Relaxed crystal structures

Pd2TeI2 (Cccm), relaxed in r2SCAN+rVV10:
{"group": "Cccm", "cell": {"a": 19.403, "b": 4.428, "c": 7.161}, "sites": [["Te", "4a", 0, 0, 0.25], ["Pd", "8l", 0.0743, 0.2851, 0], ["I", "8g", 0.3399, 0, 0.25]]}

PdIBr (P21/c), relaxed in rev-vdW-DF2:
{"group": "P2_1/c", "cell": {"a": 6.485, "b": 8.227, "c": 6.673, "beta": 105.02}, "sites": [["Pd", "4e", 0.238, 0.1212, 0.0003], ["Br", "4e", 0.9895, 0.091, 0.2295], ["I", "4e", 0.472, 0.3443, 0.237]]}

PdBr2 (P21/c), relaxed in rev-vdW-DF2:
{"group": "P2_1/c", "cell": {"a": 6.206, "b": 8.04, "c": 6.475, "beta": 103.47}, "sites": [["Pd", "4e", 0.2429, 0.1262, -0.0024], ["Br", "4e", 0.9866, 0.0852, 0.2341], ["Br", "4e", 0.4705, 0.3343, 0.2356]]}

PdBrCl (P21/c), relaxed in r2SCAN+rVV10:
{"group": "P2_1/c", "cell": {"a": 5.965, "b": 7.944, "c": 6.349, "beta": 103.05}, "sites": [["Pd", "4e", 0.2339, 0.124, -0.0063], ["Cl", "4e", 0.9902, 0.0773, 0.2301], ["Br", "4e", 0.467, 0.3319, 0.2293]]}
